Relaxed structures from a DFT study of an adatom of Ti on free-standing monolayer 2H-WSe2

They can include metastable forms and reference structures, such as a clean host or a free molecule. Learned potentials proposed many of the starting structures, and made any amorphous part.

A slab (Se162TiW81, charge -1, net moment 5 μB), relaxed in r2SCAN+rVV10:
244
Lattice="29.6926 0 0 -14.8463 25.7145 0 0 0 19" pbc="T T F"
Se 9.893 1.903 7.039
Se 13.195 1.903 7.033
Se 16.498 1.903 7.033
Se 19.8 1.903 7.04
Se 8.243 4.759 7.04
Se 11.544 4.76 7.033
Se 14.846 4.76 7.03
Se 18.148 4.76 7.033
Se 21.449 4.759 7.04
Se -3.296 7.615 7.046
Se 3.296 7.615 7.046
Se 6.594 7.616 7.039
Se 9.894 7.618 7.033
Se 13.196 7.618 7.029
Se 16.497 7.618 7.029
Se 19.798 7.618 7.033
Se 23.099 7.616 7.039
Se -4.946 10.474 7.037
Se -1.648 10.472 7.041
Se 1.648 10.472 7.041
Se 4.946 10.474 7.037
Se 8.245 10.476 7.033
Se 11.546 10.477 7.03
Se 14.846 10.478 7.029
Se 18.147 10.477 7.03
Se 21.447 10.476 7.033
Se -6.597 13.334 7.034
Se -3.298 13.332 7.035
Se 0 13.332 7.036
Se 3.298 13.332 7.035
Se 6.597 13.334 7.034
Se 9.897 13.336 7.033
Se 13.196 13.337 7.033
Se 16.496 13.337 7.033
Se 19.796 13.336 7.033
Se -8.248 16.194 7.037
Se -4.949 16.192 7.035
Se -1.65 16.191 7.034
Se 1.65 16.191 7.034
Se 4.949 16.192 7.035
Se 8.248 16.194 7.037
Se 11.548 16.196 7.04
Se 14.846 16.196 7.04
Se 18.145 16.196 7.04
Se -3.301 19.049 7.036
Se 0 19.048 7.034
Se 3.301 19.049 7.036
Se -9.9 19.053 7.046
Se -6.602 19.051 7.041
Se 6.602 19.051 7.041
Se 9.9 19.054 7.046
Se -4.954 21.906 7.041
Se -1.651 21.905 7.035
Se 1.651 21.905 7.035
Se 4.954 21.906 7.041
Se -6.604 24.762 7.046
Se -3.302 24.761 7.037
Se 0 24.761 7.034
Se 3.302 24.761 7.037
Se 6.604 24.762 7.046
Se 0 1.881 7.117
Se 3.297 1.904 7.061
Se 6.589 1.904 7.054
Se 23.103 1.904 7.054
Se 26.395 1.903 7.062
Se -1.647 4.748 7.067
Se 1.647 4.748 7.067
Se 4.944 4.755 7.054
Se 24.749 4.755 7.054
Se 0 7.607 7.054
Se 13.201 19.056 7.054
Se 16.492 19.056 7.054
Se -11.558 21.914 7.067
Se -8.258 21.911 7.054
Se 8.258 21.911 7.054
Se 11.558 21.914 7.068
Se 14.846 21.908 7.063
Se -13.218 24.774 7.117
Se -9.912 24.768 7.068
Se 9.911 24.768 7.068
Se 13.217 24.775 7.117
W 3.309 0.026 8.743
W 6.603 0 8.719
W 9.898 -0.001 8.705
W 13.197 -0.001 8.699
W 16.495 -0.001 8.699
W 19.794 -0.001 8.706
W 23.089 -0.001 8.719
W 26.384 0.024 8.743
W 1.676 2.854 8.742
W 4.946 2.856 8.727
W 8.25 2.859 8.709
W 11.547 2.856 8.699
W 14.846 2.856 8.696
W 18.145 2.856 8.699
W 21.442 2.859 8.708
W 24.746 2.856 8.727
W 28.017 2.854 8.743
W -3.301 5.719 8.719
W 0 5.711 8.73
W 3.301 5.719 8.719
W 6.601 5.716 8.708
W 9.898 5.714 8.699
W 13.197 5.714 8.694
W 16.496 5.714 8.694
W 19.795 5.714 8.699
W 23.092 5.716 8.708
W -4.948 8.573 8.705
W -1.649 8.573 8.711
W 1.65 8.573 8.711
W 4.948 8.573 8.705
W 8.247 8.572 8.699
W 11.547 8.572 8.694
W 14.846 8.572 8.692
W 18.146 8.572 8.694
W 21.445 8.572 8.699
W -6.597 11.43 8.699
W -3.298 11.43 8.702
W 0 11.43 8.704
W 3.298 11.43 8.702
W 6.597 11.43 8.699
W 9.897 11.429 8.696
W 13.196 11.429 8.694
W 16.496 11.429 8.694
W 19.796 11.429 8.696
W -8.246 14.286 8.699
W -4.948 14.287 8.699
W -1.649 14.287 8.699
W 1.649 14.287 8.699
W 4.948 14.287 8.699
W 8.246 14.286 8.699
W 11.546 14.286 8.699
W 14.846 14.286 8.699
W 18.147 14.286 8.699
W -9.896 17.143 8.706
W -6.597 17.143 8.702
W -3.298 17.143 8.699
W 0 17.143 8.698
W 3.298 17.143 8.699
W 6.597 17.143 8.702
W 9.896 17.143 8.706
W 13.197 17.14 8.709
W 16.496 17.14 8.708
W -11.544 19.996 8.719
W -8.246 20 8.711
W -4.948 20 8.704
W -1.649 20 8.699
W 1.649 20 8.699
W 4.948 20 8.704
W 8.247 20 8.711
W 11.544 19.996 8.719
W 14.847 20.002 8.727
W 13.212 22.837 8.743
W 16.481 22.836 8.743
W -9.901 22.859 8.73
W -6.597 22.857 8.711
W -3.299 22.856 8.702
W 0 22.856 8.699
W 3.299 22.856 8.702
W 6.597 22.857 8.711
W 9.9 22.859 8.731
W -0.001 0.001 8.802
Se 3.312 1.913 10.426
Se 6.607 1.908 10.383
Se 9.902 1.905 10.368
Se 13.198 1.904 10.362
Se 16.494 1.904 10.362
Se 19.79 1.905 10.369
Se 23.085 1.908 10.383
Se 26.38 1.913 10.425
Se -1.661 4.776 10.395
Se 1.66 4.775 10.395
Se 4.955 4.769 10.382
Se 8.253 4.765 10.37
Se 11.549 4.763 10.361
Se 14.846 4.762 10.359
Se 18.143 4.763 10.361
Se 21.44 4.765 10.37
Se 24.737 4.769 10.382
Se -3.302 7.627 10.378
Se 0 7.626 10.381
Se 3.302 7.627 10.378
Se 6.601 7.623 10.368
Se 9.899 7.621 10.361
Se 13.197 7.619 10.358
Se 16.495 7.619 10.358
Se 19.793 7.621 10.361
Se 23.092 7.623 10.368
Se -4.95 10.48 10.366
Se -1.65 10.481 10.371
Se 1.65 10.481 10.371
Se 4.95 10.48 10.366
Se 8.248 10.478 10.362
Se 11.547 10.476 10.359
Se 14.846 10.476 10.358
Se 18.145 10.476 10.359
Se 21.444 10.478 10.362
Se -6.597 13.334 10.363
Se -3.299 13.335 10.364
Se 0 13.336 10.365
Se 3.299 13.335 10.364
Se 6.597 13.334 10.363
Se 9.896 13.332 10.362
Se 13.196 13.331 10.361
Se 16.496 13.331 10.361
Se 19.796 13.332 10.362
Se -8.245 16.188 10.366
Se -4.947 16.19 10.364
Se -1.649 16.191 10.363
Se 1.649 16.191 10.363
Se 4.947 16.19 10.364
Se 8.245 16.188 10.366
Se 11.545 16.186 10.369
Se 14.846 16.185 10.37
Se 18.148 16.186 10.369
Se -9.892 19.041 10.377
Se -6.594 19.045 10.37
Se -3.297 19.046 10.365
Se 0 19.047 10.363
Se 3.297 19.046 10.365
Se 6.594 19.045 10.37
Se 9.892 19.042 10.378
Se 13.195 19.039 10.383
Se 16.498 19.038 10.383
Se -11.54 21.889 10.396
Se -8.243 21.902 10.381
Se -4.945 21.903 10.371
Se -1.648 21.904 10.364
Se 1.648 21.904 10.364
Se 4.945 21.903 10.37
Se 8.243 21.902 10.381
Se 11.54 21.889 10.396
Se 14.847 21.89 10.425
Se -9.881 24.765 10.395
Se -6.59 24.761 10.378
Se -3.296 24.761 10.366
Se 0 24.761 10.363
Se 3.296 24.761 10.366
Se 6.59 24.761 10.378
Se 9.88 24.765 10.396
Se 0 1.994 10.503
Se -13.121 24.719 10.501
Se 13.122 24.719 10.5
Ti 0.001 0.002 11.971

A slab (Se72TiW36, charge -2, net moment 4 μB), relaxed in rev-vdW-DF2:
109
Lattice="19.8263 0 0 -9.9132 17.1701 0 0 0 19" pbc="T T F"
Se 3.301 1.906 7.017
Se 6.603 1.912 7.028
Se 9.914 1.909 7.01
Se 13.224 1.912 7.026
Se 16.524 1.908 7.014
Se -1.647 4.751 7.038
Se 1.649 4.752 7.038
Se 4.958 4.762 7.029
Se 8.263 4.769 7.013
Se 11.565 4.77 7.011
Se 14.871 4.763 7.027
Se -3.301 7.632 7.021
Se 0.001 7.623 7.02
Se 3.303 7.631 7.024
Se 6.609 7.632 7.011
Se 9.915 7.631 7.012
Se 13.218 7.632 7.009
Se -4.953 10.495 7.022
Se -1.649 10.493 7.018
Se 1.652 10.494 7.017
Se 4.956 10.495 7.023
Se 8.268 10.496 7.027
Se 11.56 10.497 7.026
Se -6.622 13.367 7.038
Se -3.311 13.36 7.019
Se 0.002 13.353 7.018
Se 3.312 13.359 7.019
Se 6.623 13.367 7.037
Se 9.914 13.361 7.015
Se -4.974 16.223 7.04
Se -1.652 16.214 7.022
Se 1.654 16.214 7.021
Se 4.976 16.223 7.039
Se 0.002 1.877 7.078
Se -8.285 16.231 7.071
Se 8.291 16.231 7.075
W 3.297 0.031 8.725
W 6.615 0.001 8.704
W 9.915 0.008 8.698
W 13.214 0.001 8.703
W 16.531 0.035 8.723
W 1.679 2.844 8.726
W 18.147 2.841 8.723
W 4.944 2.854 8.711
W 8.272 2.865 8.698
W 11.556 2.867 8.697
W 14.881 2.855 8.709
W -3.305 5.727 8.703
W 0.001 5.724 8.714
W 3.307 5.725 8.705
W 6.619 5.732 8.699
W 9.915 5.723 8.695
W 13.209 5.731 8.697
W -1.644 8.587 8.702
W 1.645 8.589 8.703
W 4.963 8.582 8.699
W 8.26 8.574 8.698
W 11.568 8.575 8.697
W 14.865 8.581 8.697
W -6.606 11.443 8.703
W 0.002 11.446 8.701
W 6.61 11.444 8.704
W -3.297 11.453 8.701
W 3.298 11.453 8.702
W 9.915 11.463 8.709
W -4.956 14.308 8.714
W -1.653 14.3 8.702
W 1.656 14.302 8.702
W 4.957 14.308 8.713
W 8.29 14.297 8.725
W 11.537 14.299 8.724
W -9.908 17.165 8.787
Se 3.312 1.912 10.437
Se 6.615 1.913 10.382
Se 9.914 1.911 10.387
Se 13.213 1.914 10.38
Se 16.513 1.914 10.436
Se -1.66 4.775 10.392
Se 1.66 4.777 10.395
Se 4.965 4.771 10.382
Se 8.266 4.771 10.381
Se 11.563 4.772 10.382
Se 14.863 4.772 10.38
Se -3.304 7.636 10.38
Se 0 7.634 10.392
Se 3.306 7.636 10.381
Se 6.611 7.632 10.387
Se 9.915 7.627 10.38
Se 13.216 7.631 10.386
Se -4.951 10.49 10.379
Se -1.648 10.493 10.385
Se 1.65 10.495 10.387
Se 4.953 10.491 10.38
Se 8.265 10.486 10.38
Se 11.564 10.486 10.38
Se -6.606 13.343 10.391
Se 6.607 13.344 10.392
Se 9.915 13.348 10.436
Se -3.302 13.354 10.391
Se 0.002 13.352 10.385
Se 3.304 13.355 10.391
Se -4.946 16.22 10.391
Se -1.646 16.214 10.38
Se 1.649 16.215 10.38
Se 4.949 16.222 10.39
Se 0.002 1.992 10.502
Se -8.188 16.174 10.5
Se 8.191 16.174 10.499
Ti 0.005 0.001 11.991

A slab (Se162TiW81, charge -2, net moment 4 μB), relaxed in r2SCAN+rVV10:
244
Lattice="29.6926 0 0 -14.8463 25.7145 0 0 0 19" pbc="T T F"
Se 0.002 1.884 7.028
Se 3.3 1.906 6.986
Se 6.594 1.908 6.975
Se 9.896 1.906 6.96
Se 13.195 1.905 6.953
Se 16.496 1.905 6.952
Se 19.795 1.905 6.954
Se 23.096 1.906 6.965
Se 26.392 1.906 6.971
Se 1.65 4.748 6.992
Se -1.647 4.755 6.981
Se 4.948 4.758 6.977
Se 8.246 4.762 6.965
Se 11.545 4.763 6.956
Se 14.845 4.763 6.952
Se 18.145 4.762 6.951
Se 21.444 4.763 6.955
Se 24.744 4.76 6.966
Se -3.297 7.618 6.963
Se 0.002 7.61 6.972
Se 3.298 7.615 6.971
Se 6.597 7.618 6.965
Se 9.896 7.62 6.959
Se 13.195 7.62 6.953
Se 16.495 7.62 6.951
Se 19.795 7.62 6.951
Se 23.095 7.62 6.954
Se -4.947 10.476 6.955
Se -1.647 10.473 6.96
Se 1.651 10.472 6.963
Se 4.948 10.474 6.963
Se 8.247 10.476 6.96
Se 11.546 10.477 6.957
Se 14.845 10.478 6.953
Se 18.145 10.478 6.952
Se 21.445 10.477 6.951
Se -6.598 13.334 6.953
Se -3.298 13.333 6.954
Se 0.002 13.332 6.958
Se 3.3 13.332 6.959
Se 6.599 13.334 6.96
Se 9.898 13.335 6.96
Se 13.196 13.335 6.959
Se 16.495 13.335 6.956
Se 19.794 13.335 6.953
Se -8.249 16.192 6.956
Se -4.949 16.191 6.954
Se -1.648 16.19 6.954
Se 1.651 16.19 6.957
Se 4.951 16.191 6.959
Se 8.25 16.193 6.963
Se 11.548 16.193 6.964
Se 14.845 16.193 6.964
Se 18.144 16.192 6.959
Se -9.9 19.05 6.965
Se -3.3 19.048 6.955
Se 0.001 19.048 6.954
Se 3.302 19.048 6.958
Se 6.603 19.05 6.963
Se -6.601 19.05 6.958
Se 9.902 19.051 6.971
Se 13.2 19.051 6.977
Se 16.492 19.051 6.975
Se -11.556 21.91 6.985
Se -8.255 21.91 6.969
Se -4.952 21.906 6.958
Se -1.65 21.905 6.954
Se 1.651 21.905 6.954
Se 4.953 21.905 6.96
Se 8.257 21.908 6.972
Se 11.56 21.912 6.992
Se 14.846 21.904 6.986
Se -13.21 24.77 7.031
Se -9.905 24.768 6.985
Se -6.601 24.764 6.965
Se -3.301 24.763 6.956
Se 0 24.762 6.953
Se 3.3 24.762 6.955
Se 6.601 24.762 6.963
Se 9.905 24.764 6.98
Se 13.216 24.771 7.028
W 6.606 0.002 8.636
W 9.901 0.002 8.622
W 13.198 0 8.616
W 16.495 0.001 8.615
W 19.793 0.002 8.619
W 23.088 0.004 8.63
W 26.379 0.027 8.649
W 4.951 2.858 8.646
W 8.253 2.859 8.629
W 11.548 2.858 8.619
W 14.846 2.857 8.614
W 18.144 2.858 8.615
W 21.439 2.86 8.62
W 24.742 2.859 8.633
W 28.013 2.857 8.65
W -0.002 5.714 8.645
W 3.304 5.717 8.641
W 6.602 5.718 8.631
W 9.9 5.716 8.622
W 13.197 5.716 8.616
W 16.495 5.716 8.613
W 19.792 5.716 8.614
W 23.09 5.718 8.62
W 26.388 5.719 8.63
W -4.951 8.573 8.619
W -1.649 8.572 8.627
W 1.649 8.572 8.631
W 4.951 8.572 8.629
W 8.248 8.573 8.623
W 11.548 8.572 8.618
W 14.846 8.572 8.615
W 18.144 8.572 8.613
W 21.444 8.573 8.614
W -6.599 11.429 8.615
W -3.299 11.43 8.618
W 0 11.428 8.622
W 3.299 11.43 8.624
W 6.599 11.429 8.623
W 9.897 11.429 8.621
W 13.198 11.428 8.618
W 16.495 11.428 8.616
W 19.795 11.429 8.614
W -8.248 14.285 8.616
W -4.947 14.286 8.615
W -1.65 14.286 8.617
W 1.651 14.286 8.62
W 4.948 14.287 8.622
W 8.248 14.286 8.623
W 11.547 14.286 8.623
W 14.847 14.284 8.622
W 18.146 14.285 8.618
W -9.897 17.14 8.622
W -6.597 17.143 8.618
W -3.298 17.142 8.616
W 0 17.143 8.617
W 3.3 17.143 8.62
W 6.598 17.143 8.624
W 9.899 17.142 8.628
W 13.196 17.139 8.631
W 16.498 17.138 8.628
W -11.545 19.993 8.635
W -8.246 20 8.626
W -4.948 20 8.619
W -1.648 20.001 8.616
W 1.649 20.001 8.617
W 4.949 20.001 8.622
W 8.248 20.001 8.631
W 11.547 19.995 8.641
W 14.847 19.999 8.646
W -9.897 22.857 8.644
W -6.597 22.857 8.626
W -3.298 22.857 8.618
W 0.001 22.857 8.616
W 3.299 22.857 8.618
W 6.599 22.857 8.627
W 9.897 22.859 8.644
W 3.314 0.021 8.661
W 1.674 2.849 8.665
W 13.216 22.841 8.665
W 16.485 22.835 8.661
W -14.841 25.712 8.713
Se 3.319 1.914 10.337
Se 6.612 1.908 10.299
Se 9.905 1.905 10.286
Se 13.2 1.905 10.279
Se 16.495 1.906 10.277
Se 19.789 1.907 10.281
Se 23.082 1.911 10.29
Se 26.373 1.917 10.325
Se -0.013 1.953 10.348
Se -1.663 4.777 10.303
Se 1.657 4.776 10.31
Se 4.959 4.769 10.302
Se 8.255 4.765 10.289
Se 11.552 4.763 10.281
Se 14.847 4.763 10.276
Se 18.143 4.763 10.276
Se 21.438 4.766 10.28
Se 24.733 4.769 10.29
Se -3.305 7.627 10.288
Se -0.002 7.626 10.297
Se 3.302 7.627 10.296
Se 6.603 7.624 10.291
Se 9.901 7.621 10.284
Se 13.199 7.619 10.279
Se 16.496 7.62 10.276
Se 19.793 7.621 10.276
Se 23.09 7.624 10.281
Se -4.951 10.479 10.28
Se -1.652 10.48 10.285
Se 1.649 10.481 10.288
Se 4.95 10.48 10.287
Se 8.25 10.478 10.285
Se 11.549 10.476 10.281
Se 14.848 10.475 10.279
Se 18.146 10.476 10.276
Se 21.444 10.477 10.277
Se -6.598 13.333 10.277
Se -3.3 13.335 10.28
Se -0.001 13.336 10.282
Se 3.299 13.336 10.285
Se 6.598 13.334 10.285
Se 9.897 13.332 10.285
Se 13.197 13.33 10.283
Se 16.498 13.33 10.281
Se 19.797 13.331 10.278
Se -8.245 16.187 10.28
Se -4.947 16.19 10.279
Se -1.649 16.191 10.279
Se 1.649 16.192 10.281
Se 4.947 16.191 10.285
Se 8.246 16.189 10.287
Se 11.546 16.185 10.291
Se 14.848 16.183 10.289
Se 18.15 16.184 10.286
Se -9.89 19.039 10.29
Se -6.594 19.045 10.283
Se -3.297 19.047 10.279
Se 0 19.048 10.279
Se 3.297 19.048 10.282
Se 6.595 19.047 10.288
Se 9.892 19.042 10.296
Se 13.196 19.036 10.302
Se 16.5 19.035 10.299
Se -11.534 21.885 10.309
Se -8.239 21.9 10.294
Se -4.944 21.903 10.283
Se -1.648 21.905 10.279
Se 1.648 21.905 10.28
Se 4.945 21.905 10.285
Se 8.241 21.904 10.296
Se 11.539 21.893 10.31
Se 14.849 21.884 10.337
Se -9.873 24.761 10.309
Se -6.587 24.761 10.29
Se -3.294 24.761 10.281
Se 0.001 24.762 10.278
Se 3.296 24.763 10.28
Se 6.589 24.764 10.288
Se 9.878 24.767 10.303
Se 13.148 24.75 10.349
Se -13.117 24.717 10.375
Ti -14.828 25.704 12.049
